Crystal record: TaZnCd2In3 (C2/m)

This crystal was built from VZn3Ga3 (R-3m; itself a constructed crystal) by replacing 66.7% of the Zn by Cd in an ordered pattern, then replacing Ga by In, then replacing V by Ta.

How was it computed?
Our DFT code relaxed the cell in r2SCAN, with our DFT code's soft PAW datasets, plane waves to 500 eV, Gaussian smearing of 0.1 eV. A copy was also relaxed with PBEsol (our DFT code) and the machine-learned potential MACE-MPA-0.

Computing times, on virtual CPUs of a shared AMD EPYC server
Method | k-points | One run
r2SCAN (our DFT code) | 8×8×8 | 2.5 min on 1 CPU
r2SCAN (GPAW) | 8×8×8 | not given
PBEsol (our DFT code) | 8×8×8 | 94 s on 1 CPU
r2SCAN+rVV10 (our DFT code) | 8×8×8 | 74 s on 1 CPU
HSE06 (our DFT code) | 7×7×7 | 64 s on 8 CPUs
MACE-MPA-0 | n/a | under 1 s on 1 CPU
One run is the wall time to compute the 7-atom cell from scratch, at fixed geometry with those k-points, plus any analysis of its bands, orbitals and charges, which differs between methods.

The density of states is a broadened average over interpolated bands, and can be 20% or more from the value at the Fermi level itself.

Where are the atoms?
The crystal is monoclinic (C2/m). Its primitive cell in fractional coordinates:
a, b, c = 6.059, 5.989, 6.059 Å; α, β, γ = 58.83°, 59.41°, 58.83°
Ta 0 0 0
Cd 0 0 0.5
Cd 0.5 0 0
Zn 0 0.5 0
In 0.5 0.5 0
In 0 0.5 0.5
In 0.5 0 0.5

What does the calculation predict?
Formation energy (eV/atom): r2SCAN gives 0.066, PBEsol gives 0.089, MACE-MPA-0 gives 0.110
Volume per atom (Å³): r2SCAN gives 21.71, PBEsol gives 21.23, MACE-MPA-0 gives 22.19
Bulk modulus (GPa): MACE-MPA-0 gives 78
Density of states at E_F (states/eV per atom): r2SCAN gives 0.24, PBEsol gives 0.26

It has no band gap in r2SCAN, and the states at the Fermi level are mainly In p and Ta d. It has none in HSE06 either.

What is known of its stability?
At 0 K, PBEsol finds no imaginary vibration at the zone centre. In r2SCAN it is unstable against its elements.